Relaxed structures: Pnna GeAsSe(001) on 4H SiC(11-20)

1 cell of GeAsSe(001) on 1 of SiC(11-20), with [100] along [1-100]; the film is strained by +4.6% and −1.2% in the plane and −1.3% along its normal. The learned potential PET-MAD placed the film on the substrate, for up to three pairs of terminations. DFT then relaxed up to 6 Å on each side of the interface, with the rest of the substrate held and the rest of the film rigid, and the same atoms of each slab alone.

The interface (16 As, 48 C, 16 Ge, 16 Se and 48 Si atoms), relaxed in r2SCAN+rVV10:
144
Lattice="5.3243 0 0 0 10.0628 0 0 0 53.76" pbc="T T F"
C 2.645 1.851 7.097
C 2.679 6.88 7.101
C 0.902 4.351 7.178
C 4.418 9.383 7.18
Si 2.85 0.123 7.339
Si 2.468 5.153 7.342
Si 1.081 2.62 7.366
Si 4.242 7.652 7.368
C 5.302 1.866 8.635
Si 3.545 2.509 8.588
C 3.55 4.388 8.633
Si 5.302 5.022 8.614
C 0.02 6.898 8.635
Si 1.777 7.544 8.589
C 1.769 9.423 8.632
Si 0.018 10.053 8.616
C 2.665 1.886 10.173
Si 0.885 2.518 10.203
C 0.871 4.41 10.185
Si 2.649 5.029 10.199
C 2.658 6.919 10.172
Si 4.438 7.549 10.204
C 4.45 9.441 10.188
Si 2.672 10.06 10.2
C 5.322 1.882 11.724
Si 3.547 2.513 11.717
C 3.547 4.406 11.721
Si 5.322 5.027 11.723
C 0.002 6.913 11.724
Si 1.776 7.545 11.717
C 1.777 9.437 11.721
Si 0.002 10.059 11.724
C 2.662 1.884 13.258
Si 0.887 2.515 13.258
C 0.887 4.407 13.258
Si 2.662 5.03 13.258
C 2.662 6.916 13.258
Si 4.437 7.546 13.258
C 4.437 9.438 13.258
Si 2.662 10.062 13.258
C 0 1.884 14.795
Si 3.549 2.515 14.795
C 3.549 4.407 14.795
Si 0 5.03 14.795
C 0 6.916 14.795
Si 1.775 7.546 14.795
C 1.775 9.438 14.795
Si 0 10.062 14.795
C 2.662 1.884 16.332
Si 0.887 2.515 16.332
C 0.887 4.407 16.332
Si 2.662 5.03 16.332
C 2.662 6.916 16.332
Si 4.437 7.546 16.332
C 4.437 9.438 16.332
Si 2.662 10.062 16.332
C 0 1.884 17.869
Si 3.549 2.515 17.869
C 3.549 4.407 17.869
Si 0 5.03 17.869
C 0 6.916 17.869
Si 1.775 7.546 17.869
C 1.775 9.438 17.869
Si 0 10.062 17.869
C 2.662 1.881 19.404
Si 0.889 2.516 19.405
C 0.887 4.407 19.411
Si 2.661 5.034 19.398
C 2.663 6.918 19.407
Si 4.441 7.542 19.414
C 4.438 9.437 19.412
Si 2.662 10.056 19.41
C 0.001 1.879 20.95
Si 3.553 2.523 20.929
C 3.542 4.41 20.918
Si 5.316 5.035 20.949
C 1.782 9.439 20.945
Si 0.006 10.05 20.949
C 0.002 6.919 20.95
Si 1.78 7.547 20.951
C 2.669 1.854 22.478
Si 0.904 2.524 22.464
C 0.902 4.394 22.503
Si 2.658 5.034 22.474
C 2.683 6.914 22.498
Si 4.46 7.527 22.539
C 4.425 9.425 22.503
Si 2.654 10.028 22.525
Si 3.627 2.617 23.876
C 3.596 4.37 23.871
Si 1.685 7.602 23.936
Si 0.101 10.026 23.936
C 0.034 1.835 24.047
Si 5.24 5.109 23.956
C 0.028 6.904 24.031
C 1.772 9.397 24.009
As 1.484 2.226 25.471
Se 3.047 6.499 25.837
Se 4.218 10.002 26.067
As 0.264 4.183 26.213
Ge 0.82 0.722 27.36
Ge 3.732 8.132 27.442
Ge 3.63 3.1 27.593
Ge 1.514 5.745 27.561
As 1.968 9.166 28.844
As 0.251 7.374 28.923
Se 5.196 1.99 29.103
Se 3.114 4.954 29.125
Se 2.305 1.844 31.662
Se 0.399 4.955 31.663
As 3.132 7.565 31.864
As 4.91 9.303 31.86
Ge 1.357 3.4 33.174
Ge 3.762 0.884 33.29
Ge 4.275 5.918 33.296
Ge 1.357 8.433 33.411
As 4.911 2.525 34.727
As 3.138 4.26 34.723
Se 0.409 6.876 34.924
Se 2.317 9.981 34.925
Se 3.067 6.869 37.501
Se 4.977 9.98 37.509
As 2.244 2.526 37.707
As 0.469 4.264 37.703
Ge 4.013 8.427 39.017
Ge 1.096 0.888 39.146
Ge 1.611 5.913 39.135
Ge 4.014 3.405 39.255
As 0.461 7.562 40.567
As 2.243 9.295 40.566
Se 4.963 1.851 40.769
Se 3.055 4.954 40.771
Se 2.276 1.796 43.348
Se 0.406 4.979 43.354
As 3.118 7.557 43.613
As 4.895 9.284 43.611
Ge 1.342 3.384 44.834
Ge 3.736 0.877 45.003
Ge 4.27 5.894 45.008
Ge 1.342 8.422 45.163
As 4.894 2.535 46.4
As 3.113 4.237 46.403
Se 0.385 6.854 46.655
Se 2.303 9.986 46.658

The strained slab of Pnna GeAsSe(001) alone (16 As, 16 Ge and 16 Se atoms), relaxed in r2SCAN+rVV10:
48
Lattice="5.3243 0 0 0 10.0628 0 0 0 34.56" pbc="T T F"
Se 3.069 6.843 6.84
Se 4.988 9.975 6.842
As 2.258 2.527 7.094
As 0.476 4.23 7.094
Ge 4.032 8.406 8.334
Ge 1.102 0.87 8.489
Ge 1.635 5.887 8.492
Ge 4.03 3.378 8.659
As 0.481 7.546 9.891
As 2.259 9.272 9.885
Se 4.97 1.792 10.144
Se 3.092 4.963 10.148
Se 2.315 1.819 12.723
Se 0.409 4.929 12.725
As 3.141 7.54 12.926
As 4.919 9.278 12.922
Ge 1.366 3.374 14.236
Ge 3.771 0.858 14.351
Ge 4.284 5.892 14.358
Ge 1.366 8.407 14.473
As 4.921 2.499 15.789
As 3.147 4.234 15.785
Se 0.418 6.851 15.986
Se 2.326 9.956 15.987
Se 3.076 6.844 18.562
Se 4.986 9.955 18.571
As 2.253 2.5 18.769
As 0.479 4.239 18.765
Ge 4.022 8.401 20.079
Ge 1.105 0.862 20.208
Ge 1.62 5.888 20.197
Ge 4.023 3.38 20.317
As 0.471 7.536 21.629
As 2.252 9.27 21.628
Se 4.973 1.825 21.831
Se 3.065 4.928 21.833
Se 2.286 1.77 24.41
Se 0.415 4.954 24.416
As 3.127 7.532 24.675
As 4.904 9.259 24.673
Ge 1.351 3.358 25.896
Ge 3.745 0.852 26.065
Ge 4.279 5.869 26.07
Ge 1.351 8.396 26.225
As 4.904 2.51 27.462
As 3.122 4.211 27.464
Se 0.394 6.829 27.717
Se 2.313 9.961 27.72
